Relaxed point defects in W (Im-3m)

Each is one defect in a periodic cell, named by the atoms that it adds and removes. Nearby atoms may have rearranged, and its site needn't be the most stable one. Unless it was free, the lattice is the bulk crystal's, which may come from another functional.

Bi in place of one W atom (BiW53), relaxed in r2SCAN:
54
Lattice="0 0 -9.5066 0 9.5066 0 9.5066 0 0" pbc="T T T"
Bi 0.006 0.003 -9.505
W 3.195 0.003 -9.505
W 6.32 0.002 -9.505
W 0.005 3.193 -9.505
W 3.181 3.179 -9.505
W 6.335 3.178 -9.505
W 0.004 6.318 -9.505
W 3.18 6.333 -9.505
W 6.335 6.333 -9.505
W 1.635 1.633 -7.874
W 4.757 1.594 -7.914
W 7.88 1.633 -7.875
W 1.596 4.755 -7.914
W 4.758 4.756 -7.924
W 7.92 4.756 -7.914
W 1.635 7.878 -7.875
W 4.758 7.918 -7.914
W 7.881 7.879 -7.875
W 0.005 0.003 -6.315
W 3.181 0.003 -6.328
W 6.335 0.003 -6.329
W 0.005 3.179 -6.329
W 3.178 3.176 -6.332
W 6.339 3.176 -6.332
W 0.005 6.333 -6.329
W 3.178 6.336 -6.332
W 6.339 6.337 -6.332
W 1.596 1.594 -4.752
W 4.758 1.583 -4.752
W 7.92 1.594 -4.752
W 1.585 4.756 -4.751
W 4.758 4.756 -4.752
W 7.93 4.756 -4.752
W 1.596 7.918 -4.752
W 4.758 7.929 -4.752
W 7.92 7.918 -4.752
W 0.004 0.002 -3.189
W 3.18 0.003 -3.174
W 6.335 0.003 -3.174
W 0.005 3.179 -3.174
W 3.178 3.176 -3.171
W 6.339 3.176 -3.171
W 0.005 6.333 -3.174
W 3.178 6.336 -3.171
W 6.339 6.337 -3.171
W 1.635 1.633 -1.629
W 4.757 1.594 -1.59
W 7.88 1.632 -1.629
W 1.596 4.756 -1.589
W 4.758 4.756 -1.579
W 7.92 4.756 -1.59
W 1.634 7.878 -1.629
W 4.758 7.918 -1.59
W 7.881 7.879 -1.628
